Relaxed structures: Im-3m W(110) on C2/c SrAl4O7(001)

8 cells of W(110) on 1 of SrAl4O7(001), with [1-1-2] along [1-10]; the film is strained by +2.9% and +0.9% in the plane and −1.3% along its normal. The learned potential PET-MAD placed the film on the substrate, for up to three pairs of terminations. DFT then relaxed up to 6 Å on each side of the interface, with the rest of the substrate held and the rest of the film rigid, and the same atoms of each slab alone.

The interface (Al28O49Sr7W48), relaxed in r2SCAN+rVV10:
132
Lattice="7.9122 0 0 2.7804 7.4076 0 0 0 44.8" pbc="T T F"
O 5.513 3.321 7.217
O 0.532 1.314 7.376
O 4.461 6.036 7.733
O 9.415 6.733 7.811
Sr 5.153 1.319 7.986
Al 3.204 7.108 8.019
Al 1.596 2.304 8.173
Al 5.341 4.657 8.233
O 1.522 3.929 8.581
Al 8.683 5.45 8.634
O 6.952 5.383 8.867
O 2.767 1.572 9.218
O 4.817 4.062 9.871
O 3.344 7.302 9.914
O 6.145 1.507 10.318
Al 2.119 0.539 10.505
O 8.833 5.983 10.47
Al 7.032 5.622 10.634
Al 6.975 0.094 10.818
Sr 2.61 3.799 10.823
Al 5.638 3.017 10.985
O 6.074 6.898 11.223
O 6.924 4.131 11.592
O 1.726 1.633 11.838
O 4.561 2.734 12.342
O 7.341 0.217 12.605
O 2.946 4.882 12.99
Al 0.644 1.4 13.184
Al 7.205 4.337 13.344
Sr 3.811 0.555 13.422
O 8.051 5.855 13.422
Al 9.769 6.114 13.499
Al 4.132 3.816 13.66
O 7.976 2.885 13.854
O 5.666 4.538 14.238
O 1.507 0.618 14.502
O 3.533 2.873 15.001
O 10.066 6.361 15.264
O 4.976 0.606 15.649
Al 3.688 7.082 15.843
Al 5.962 4.785 16.003
Sr 1.229 2.936 16.081
O 7.681 5.043 16.081
Al 8.527 6.562 16.158
Al 4.395 2.091 16.319
O 4.874 6.017 16.512
O 5.61 3.274 16.897
O 0.478 0.757 17.16
O 3.302 1.861 17.66
O 8.862 6.752 17.923
O 1.686 4.009 18.308
Al 7.297 0.527 18.502
Al 5.945 3.464 18.662
O 6.791 4.983 18.74
Sr 5.331 7.09 18.74
Al 8.51 5.241 18.817
Al 2.872 2.943 18.978
O 6.716 2.012 19.171
O 4.406 3.665 19.556
O 3.029 7.143 19.811
O 2.295 2.012 20.328
O 8.779 5.512 20.59
O 6.438 7.13 21.09
Al 2.413 6.21 21.152
Al 4.693 3.899 21.293
Sr 7.871 2.099 21.418
O 6.377 4.233 21.478
Al 7.291 5.706 21.575
Al 3.129 1.265 21.682
O 3.571 5.098 21.796
O 4.428 2.397 22.232
O 9.962 7.294 22.486
O 1.959 1.082 22.968
O 7.699 5.925 23.334
O 8.287 3.227 23.528
Sr 4.336 6.251 23.791
Al 8.956 7.09 23.892
Al 4.719 2.65 24.008
Al 1.504 2.159 24.329
O 5.608 4.143 24.313
Al 7.386 4.45 24.391
O 5.618 1.234 24.496
O 3.101 2.901 24.628
O 10.021 6.39 25.188
W 5.591 1.414 26.64
W 5.672 4.224 26.646
W 0.351 0.531 26.68
W 3.034 2.385 26.68
W 3.026 5.137 26.746
W 8.338 6.04 26.733
W 8.254 3.234 26.789
W 5.776 7.006 26.776
W 4.283 0.498 28.873
W 1.671 1.428 28.893
W 6.951 2.341 28.871
W 4.357 3.262 28.86
W 1.741 4.194 28.872
W 6.999 5.121 28.894
W 4.389 6.044 28.854
W 9.681 6.985 28.871
W 0.334 0.492 31.078
W 5.621 1.42 31.092
W 3.011 2.343 31.083
W 8.295 3.267 31.095
W 5.68 4.194 31.08
W 3.063 5.119 31.076
W 8.354 6.048 31.078
W 5.734 6.976 31.095
W 4.29 0.491 33.282
W 1.67 1.417 33.282
W 6.963 2.342 33.282
W 4.343 3.268 33.282
W 1.724 4.194 33.282
W 7.016 5.12 33.282
W 4.397 6.046 33.282
W 9.69 6.972 33.282
W 0.337 0.491 35.483
W 5.63 1.417 35.483
W 3.01 2.343 35.483
W 8.303 3.269 35.483
W 5.683 4.195 35.483
W 3.064 5.121 35.483
W 8.356 6.047 35.483
W 5.737 6.973 35.483
W 4.296 0.49 37.597
W 1.677 1.416 37.597
W 6.969 2.342 37.597
W 4.35 3.268 37.597
W 1.73 4.194 37.597
W 7.023 5.12 37.597
W 4.404 6.046 37.597
W 9.696 6.972 37.597

The strained slab of Im-3m W(110) alone (W48), relaxed in r2SCAN+rVV10:
48
Lattice="7.9122 0 0 2.7804 7.4076 0 0 0 24" pbc="T T F"
W 0.327 0.495 6.571
W 5.62 1.421 6.571
W 3 2.347 6.571
W 8.293 3.273 6.571
W 5.673 4.199 6.571
W 3.054 5.125 6.571
W 8.346 6.051 6.571
W 5.727 6.977 6.571
W 4.283 0.494 8.689
W 1.663 1.42 8.689
W 6.956 2.346 8.689
W 4.336 3.272 8.69
W 1.717 4.198 8.689
W 7.009 5.124 8.689
W 4.39 6.05 8.689
W 9.683 6.976 8.689
W 0.326 0.494 10.913
W 5.619 1.42 10.913
W 2.999 2.346 10.913
W 8.292 3.272 10.913
W 5.672 4.198 10.913
W 3.053 5.124 10.914
W 8.345 6.049 10.914
W 5.726 6.975 10.913
W 4.281 0.494 13.103
W 1.662 1.42 13.103
W 6.955 2.346 13.103
W 4.335 3.272 13.103
W 1.716 4.198 13.103
W 7.008 5.124 13.103
W 4.389 6.049 13.103
W 9.681 6.975 13.103
W 0.329 0.494 15.304
W 5.622 1.42 15.304
W 3.002 2.346 15.304
W 8.295 3.272 15.304
W 5.675 4.198 15.304
W 3.056 5.124 15.304
W 8.348 6.05 15.304
W 5.729 6.976 15.304
W 4.288 0.494 17.419
W 1.669 1.42 17.419
W 6.961 2.346 17.419
W 4.342 3.272 17.419
W 1.722 4.197 17.419
W 7.015 5.123 17.419
W 4.395 6.049 17.419
W 9.688 6.975 17.419
